Relaxed crystal structures

Ag2GaBSe4 (P1), relaxed in r2SCAN+rVV10:
{"group": "P1", "cell": {"a": 5.905, "b": 5.828, "c": 6.546, "alpha": 62.24, "beta": 116.57, "gamma": 89.65}, "sites": [["Ag", "1a", 0, 0, 0], ["Ag", "1a", 0.2367, 0.3595, 0.4696], ["Ga", "1a", 0.4612, 0.5508, 0.9772], ["B", "1a", 0.7201, 0.8065, 0.4863], ["Se", "1a", 0.0548, 0.9052, 0.6773], ["Se", "1a", 0.4003, 0.1372, 0.2608], ["Se", "1a", 0.6491, 0.4788, 0.7433], ["Se", "1a", 0.7809, 0.6971, 0.2505]]}

Si2BP (I-42d), relaxed in r2SCAN+rVV10:
{"group": "I-42d", "cell": {"a": 4.959, "c": 9.847}, "sites": [["Si", "8d", 0.201, 0.25, 0.125], ["B", "4a", 0, 0, 0], ["P", "4b", 0, 0, 0.5]]}

Si2BP (P2221), relaxed in r2SCAN+rVV10:
{"group": "P222_1", "cell": {"a": 4.956, "b": 5.047, "c": 4.942}, "sites": [["B", "2a", 0.2411, 0, 0], ["Si", "2b", 0.7437, 0.5, 0], ["P", "2c", 0, 0.2188, 0.25], ["Si", "2d", 0.5, 0.7942, 0.25]]}
